Relaxed structures from a DFT study of S substituting for W at the (211) twin boundary in C11b WSi2

They can include metastable forms and reference structures, such as a clean host or a free molecule. Learned potentials proposed many of the starting structures, and made any amorphous part.

A slab (SSi108W53), relaxed in r2SCAN with the first 27 atoms held:
162
Lattice="9.3358 3.9674 0 -2.8725 7.9348 0 0 0 38.05" pbc="T T F"
Si 0.029 4.459 16.328
Si 7.211 4.459 16.328
Si 2.183 8.426 16.328
W 5.057 3.091 16.752
W 0.03 7.058 16.752
W 7.212 7.058 16.752
Si 2.868 1.698 17.099
Si 5.023 5.665 17.099
Si 7.177 9.633 17.099
W 0.805 2.892 18.322
Si 3.208 4.113 18.301
Si 0.98 5.388 18.327
Si 8.161 5.387 18.327
W 2.959 6.859 18.322
Si -1.819 8.081 18.301
Si 5.363 8.081 18.301
Si 3.134 9.355 18.327
W 5.113 10.826 18.322
Si 2.838 1.694 19.545
Si 4.993 5.662 19.545
Si 7.147 9.629 19.545
W 5.024 3.082 19.888
W -0.003 7.05 19.888
W 7.179 7.05 19.888
Si 0.002 4.45 20.311
Si 7.183 4.449 20.311
Si 2.156 8.417 20.311
Si 1.235 6.333 6.494
Si 8.416 6.333 6.494
Si 3.389 10.3 6.494
W -0.725 4.82 7.057
W 6.456 4.82 7.057
W 1.429 8.787 7.057
Si 4.274 3.495 7.413
Si -0.753 7.462 7.413
Si 6.428 7.462 7.413
Si 2.178 2.006 7.846
Si 4.332 5.973 7.846
Si 6.487 9.94 7.846
W 0.004 0.66 8.361
W 2.158 4.628 8.361
W 4.313 8.595 8.361
Si 0.028 3.203 8.73
Si 7.209 3.203 8.73
Si 2.182 7.17 8.73
Si 0.004 5.776 9.274
Si 7.186 5.776 9.274
Si 2.159 9.744 9.274
W 5.041 4.365 9.784
W 0.014 8.332 9.784
W 7.196 8.332 9.784
Si 2.884 2.96 10.198
Si -2.143 6.928 10.198
Si 5.039 6.928 10.198
Si 0.731 1.537 10.644
Si 2.885 5.505 10.644
Si 5.04 9.472 10.644
W 0.737 4.107 11.154
W 7.918 4.107 11.154
W 2.892 8.074 11.154
Si 5.769 2.705 11.621
Si 0.742 6.672 11.621
Si 7.923 6.672 11.621
Si -1.421 5.253 12.089
Si 5.761 5.253 12.089
Si 0.734 9.221 12.089
W 3.608 3.849 12.567
W -1.419 7.816 12.567
W 5.763 7.816 12.567
Si 1.462 2.45 13.047
Si 3.616 6.418 13.047
Si 5.771 10.385 13.047
Si 1.448 4.995 13.471
Si 8.629 4.995 13.471
Si 3.602 8.963 13.471
W -0.699 3.582 13.981
W 6.483 3.582 13.981
W 1.456 7.549 13.981
Si 4.332 2.186 14.457
Si -0.694 6.153 14.457
Si 6.487 6.153 14.457
Si 4.301 4.723 14.888
Si -0.726 8.69 14.888
Si 6.455 8.69 14.888
W 2.158 3.326 15.371
W 4.313 7.293 15.372
W 6.467 11.26 15.372
Si 0.05 1.916 15.87
Si 2.204 5.884 15.87
Si 4.358 9.851 15.87
Si 0.023 1.909 20.769
Si 2.179 5.876 20.767
Si 4.332 9.844 20.768
W 2.131 3.317 21.281
W 4.285 7.284 21.28
W 6.438 11.251 21.28
Si 4.272 4.711 21.752
Si -0.756 8.679 21.751
Si 6.426 8.68 21.75
Si 4.304 2.175 22.183
Si -0.724 6.143 22.184
Si 6.458 6.143 22.184
W -0.731 3.57 22.658
W 6.451 3.57 22.66
W 1.423 7.538 22.656
Si 1.418 4.987 23.161
Si 8.599 4.987 23.17
Si 3.571 8.954 23.165
Si 1.433 2.444 23.592
Si 3.588 6.41 23.588
Si 5.742 10.378 23.591
W 3.583 3.838 24.092
W -1.451 7.806 24.083
W 5.738 7.807 24.088
Si -1.45 5.239 24.556
Si 5.735 5.236 24.557
Si 0.706 9.206 24.557
Si 5.736 2.698 25.026
Si 0.704 6.67 25.029
Si 7.887 6.667 25.026
W 0.702 4.1 25.474
W 7.89 4.099 25.497
W 2.865 8.063 25.473
Si 0.72 1.533 25.971
Si 2.86 5.494 25.956
Si 5.012 9.468 25.965
Si -2.158 6.92 26.431
Si 5.014 6.918 26.429
Si 2.854 2.945 26.465
W 5.019 4.355 26.9
W -0.003 8.313 26.879
W 7.163 8.325 26.899
Si -0.03 5.767 27.407
Si 7.161 5.756 27.407
Si 2.124 9.714 27.39
Si -0.011 3.212 27.802
Si 2.137 7.159 27.835
Si 7.162 3.205 27.87
W -0.011 0.644 28.288
W 2.118 4.606 28.283
W 4.272 8.569 28.273
Si 4.285 6.012 28.799
Si 6.431 10.001 28.809
Si 2.074 2.026 28.96
Si 4.324 3.484 29.245
Si 6.438 7.432 29.287
Si -0.723 7.473 29.263
W -0.74 4.927 29.706
W 6.498 4.895 29.716
W 1.42 8.847 29.66
Si -0.742 2.343 30.062
Si 1.436 6.236 30.217
Si 3.583 10.199 30.227
Si 1.374 3.754 30.631
Si 3.497 7.674 30.639
Si 8.589 3.715 30.713
W 3.533 5.027 30.999
W 5.638 8.982 30.99
Si 3.604 2.563 31.404
Si 5.493 6.515 31.549
Si -1.701 6.162 31.668
S -2.101 8.177 32.312

A slab (SSi108W53), relaxed in r2SCAN with the first 27 atoms held:
162
Lattice="9.3358 3.9674 0 -2.8725 7.9348 0 0 0 38.05" pbc="T T F"
Si 0.029 4.459 16.328
Si 7.211 4.459 16.328
Si 2.183 8.426 16.328
W 5.057 3.091 16.752
W 0.03 7.058 16.752
W 7.212 7.058 16.752
Si 2.868 1.698 17.099
Si 5.023 5.665 17.099
Si 7.177 9.633 17.099
W 0.805 2.892 18.322
Si 3.208 4.113 18.301
Si 0.98 5.388 18.327
Si 8.161 5.387 18.327
W 2.959 6.859 18.322
Si -1.819 8.081 18.301
Si 5.363 8.081 18.301
Si 3.134 9.355 18.327
W 5.113 10.826 18.322
Si 2.838 1.694 19.545
Si 4.993 5.662 19.545
Si 7.147 9.629 19.545
W 5.024 3.082 19.888
W -0.003 7.05 19.888
W 7.179 7.05 19.888
Si 0.002 4.45 20.311
Si 7.183 4.449 20.311
Si 2.156 8.417 20.311
Si 1.255 6.213 6.459
Si 8.4 6.308 6.484
Si 3.794 10.287 6.628
W -0.72 4.806 7.073
W 6.463 4.785 7.054
Si 4.283 3.526 7.417
Si 6.441 7.458 7.403
Si -0.703 7.408 7.47
Si 4.337 5.981 7.839
Si 6.515 9.949 7.823
Si 2.188 2.057 7.957
W 2.131 4.659 8.347
W 0.065 0.664 8.357
W 4.329 8.596 8.381
Si 2.121 7.261 8.552
Si 0.014 3.2 8.751
Si 7.22 3.237 8.824
Si 2.133 9.716 9.159
Si 0.012 5.766 9.293
Si 7.193 5.764 9.262
W 5.031 4.354 9.769
W 0.019 8.334 9.778
W 7.18 8.316 9.777
Si 2.886 2.968 10.234
Si -2.147 6.918 10.202
Si 5.032 6.912 10.214
Si 2.866 5.534 10.617
Si 0.731 1.539 10.653
Si 5.03 9.465 10.664
W 0.73 4.106 11.161
W 7.917 4.107 11.163
W 2.899 8.076 11.171
Si 5.758 2.697 11.6
Si 0.754 6.677 11.625
Si 7.92 6.668 11.63
Si -1.422 5.248 12.092
Si 5.755 5.248 12.093
Si 0.748 9.223 12.084
W 3.605 3.855 12.566
W -1.413 7.816 12.555
W 5.772 7.812 12.572
Si 3.614 6.422 13.042
Si 1.465 2.451 13.053
Si 5.773 10.384 13.051
Si 1.449 4.997 13.474
Si 8.632 4.993 13.479
Si 3.6 8.96 13.462
W -0.696 3.58 13.984
W 6.483 3.579 13.98
W 1.451 7.548 13.988
Si 4.333 2.188 14.456
Si -0.692 6.153 14.456
Si 6.487 6.153 14.458
Si 4.302 4.723 14.89
Si -0.723 8.69 14.887
Si 6.455 8.688 14.891
W 2.16 3.326 15.373
W 4.313 7.294 15.371
W 6.468 11.26 15.372
Si 0.051 1.917 15.873
Si 2.204 5.885 15.87
Si 4.358 9.851 15.869
Si 0.023 1.909 20.769
Si 2.178 5.877 20.769
Si 4.331 9.844 20.77
W 2.13 3.317 21.28
W 4.284 7.284 21.282
W 6.437 11.25 21.281
Si -0.756 8.679 21.75
Si 4.271 4.712 21.751
Si 6.424 8.679 21.751
Si 4.302 2.176 22.184
Si -0.725 6.143 22.183
Si 6.456 6.143 22.185
W -0.733 3.571 22.658
W 6.448 3.571 22.659
W 1.423 7.539 22.66
Si 1.416 4.988 23.166
Si 8.596 4.987 23.164
Si 3.57 8.956 23.168
Si 1.431 2.443 23.587
Si 3.586 6.412 23.59
Si 5.738 10.376 23.591
W 3.58 3.841 24.089
W -1.449 7.807 24.084
W 5.733 7.807 24.09
Si -1.453 5.238 24.559
Si 5.728 5.241 24.564
Si 0.702 9.207 24.561
Si 5.73 2.698 25.029
Si 0.703 6.666 25.023
Si 7.885 6.665 25.026
W 0.701 4.099 25.477
W 7.881 4.096 25.481
W 2.86 8.069 25.488
Si 0.703 1.533 25.956
Si 2.86 5.506 25.962
Si 5.011 9.465 25.972
Si 2.86 2.954 26.432
Si -2.165 6.916 26.428
Si 5.014 6.928 26.445
W 5.011 4.359 26.901
W -0.016 8.321 26.89
W 7.164 8.322 26.896
Si -0.018 5.752 27.395
Si 7.159 5.755 27.408
Si 2.13 9.724 27.415
Si 7.167 3.211 27.839
Si -0.019 3.205 27.851
Si 2.126 7.177 27.859
W -0.017 0.642 28.265
W 2.136 4.616 28.267
W 4.28 8.59 28.33
Si 2.123 2.059 28.774
Si 4.294 6.016 28.774
Si 6.449 9.995 28.782
Si 4.281 3.45 29.33
Si -0.719 7.411 29.293
Si 6.497 7.414 29.337
W -0.723 4.864 29.676
W 6.437 4.876 29.681
W 1.367 8.844 29.667
Si -0.723 2.24 30.214
Si 1.403 6.226 30.21
Si 3.561 10.279 30.216
Si 1.361 3.742 30.633
Si 8.56 3.738 30.638
Si 3.495 7.621 30.672
W 1.411 1.086 30.987
W 3.547 5.08 31.002
W 5.711 9.043 30.993
Si 5.572 6.54 31.519
Si -1.632 6.553 31.496
Si 3.286 2.647 31.606
S 3.582 9.237 32.24

A slab (SSi108W53), relaxed in r2SCAN with the first 27 atoms held:
162
Lattice="9.3358 3.9674 0 -2.8725 7.9348 0 0 0 38.05" pbc="T T F"
Si 0.029 4.459 16.328
Si 7.211 4.459 16.328
Si 2.183 8.426 16.328
W 5.057 3.091 16.752
W 0.03 7.058 16.752
W 7.212 7.058 16.752
Si 2.868 1.698 17.099
Si 5.023 5.665 17.099
Si 7.177 9.633 17.099
W 0.805 2.892 18.322
Si 3.208 4.113 18.301
Si 0.98 5.388 18.327
Si 8.161 5.387 18.327
W 2.959 6.859 18.322
Si -1.819 8.081 18.301
Si 5.363 8.081 18.301
Si 3.134 9.355 18.327
W 5.113 10.826 18.322
Si 2.838 1.694 19.545
Si 4.993 5.662 19.545
Si 7.147 9.629 19.545
W 5.024 3.082 19.888
W -0.003 7.05 19.888
W 7.179 7.05 19.888
Si 0.002 4.45 20.311
Si 7.183 4.449 20.311
Si 2.156 8.417 20.311
S 2.316 6.835 4.84
Si 1.473 5.738 6.256
Si 8.41 6.332 6.503
Si 3.642 10.28 6.653
W 6.451 4.813 7.051
W -0.765 4.858 7.063
Si 4.274 3.52 7.412
Si 6.429 7.456 7.4
Si -0.822 7.371 7.455
Si 4.319 5.988 7.811
Si 6.463 9.963 7.852
Si 2.16 2.052 7.965
W 0.028 0.683 8.353
W 2.165 4.635 8.395
W 4.329 8.606 8.388
Si 0.012 3.228 8.747
Si 7.214 3.246 8.812
Si 2.186 7.204 8.753
Si 2.119 9.721 9.094
Si 0.016 5.77 9.267
Si 7.18 5.774 9.264
W 0.029 8.325 9.744
W 5.025 4.36 9.767
W 7.182 8.326 9.777
Si 2.893 2.955 10.241
Si -2.146 6.924 10.202
Si 5.036 6.913 10.212
Si 0.728 1.543 10.645
Si 2.88 5.522 10.656
Si 5.027 9.469 10.662
W 0.729 4.107 11.166
W 7.915 4.11 11.162
W 2.897 8.068 11.167
Si 5.756 2.699 11.589
Si 0.748 6.673 11.626
Si 7.92 6.672 11.628
Si -1.423 5.249 12.09
Si 5.757 5.247 12.094
Si 0.748 9.216 12.076
W -1.41 7.817 12.548
W 3.608 3.847 12.57
W 5.769 7.814 12.572
Si 1.463 2.45 13.05
Si 3.615 6.424 13.045
Si 5.772 10.386 13.05
Si 1.448 4.995 13.477
Si 8.632 4.994 13.477
Si 3.603 8.963 13.473
W -0.697 3.58 13.985
W 6.483 3.58 13.978
W 1.453 7.548 13.987
Si 4.333 2.186 14.455
Si -0.692 6.154 14.456
Si 6.487 6.153 14.458
Si 4.302 4.722 14.892
Si -0.723 8.689 14.886
Si 6.456 8.689 14.891
W 2.16 3.325 15.372
W 4.313 7.293 15.372
W 6.47 11.26 15.369
Si 0.051 1.916 15.873
Si 2.204 5.885 15.871
Si 4.359 9.852 15.871
Si 0.023 1.909 20.77
Si 2.178 5.877 20.77
Si 4.332 9.844 20.77
W 2.13 3.316 21.281
W 4.285 7.284 21.281
W 6.439 11.251 21.281
Si 4.271 4.712 21.751
Si -0.756 8.68 21.751
Si 6.426 8.68 21.751
Si 4.303 2.175 22.185
Si -0.724 6.143 22.184
Si 6.457 6.143 22.185
W -0.732 3.571 22.657
W 6.449 3.571 22.657
W 1.422 7.538 22.658
Si 1.415 4.988 23.167
Si 8.597 4.988 23.167
Si 3.57 8.956 23.167
Si 1.432 2.443 23.589
Si 3.586 6.41 23.589
Si 5.74 10.378 23.589
W 3.581 3.841 24.088
W -1.446 7.808 24.088
W 5.735 7.808 24.088
Si -1.451 5.239 24.561
Si 5.731 5.239 24.561
Si 0.703 9.206 24.561
Si 5.731 2.698 25.028
Si 0.705 6.666 25.028
Si 7.886 6.666 25.028
W 0.702 4.099 25.479
W 7.883 4.099 25.479
W 2.856 8.067 25.479
Si 0.706 1.535 25.962
Si 2.86 5.502 25.962
Si 5.015 9.47 25.962
Si 2.862 2.952 26.434
Si -2.165 6.919 26.434
Si 5.017 6.919 26.434
W 5.015 4.355 26.9
W -0.012 8.322 26.9
W 7.17 8.322 26.901
Si -0.02 5.753 27.41
Si 7.161 5.753 27.41
Si 2.134 9.72 27.41
Si -0.021 3.21 27.859
Si 7.161 3.21 27.859
Si 2.134 7.178 27.859
W -0.019 0.646 28.268
W 2.135 4.614 28.268
W 4.289 8.581 28.268
Si 2.126 2.058 28.782
Si 4.28 6.025 28.782
Si 6.434 9.992 28.782
Si 4.305 3.452 29.322
Si -0.722 7.419 29.322
Si 6.459 7.419 29.322
W -0.747 4.877 29.694
W 6.434 4.877 29.694
W 1.408 8.845 29.694
Si -0.728 2.254 30.21
Si 1.426 6.222 30.21
Si 3.581 10.189 30.21
Si 1.368 3.743 30.64
Si 8.55 3.743 30.64
Si 3.523 7.71 30.64
W 1.396 1.1 30.996
W 3.55 5.068 30.996
W 5.705 9.035 30.996
Si 3.357 2.613 31.559
Si -1.67 6.581 31.559
Si 5.511 6.58 31.559
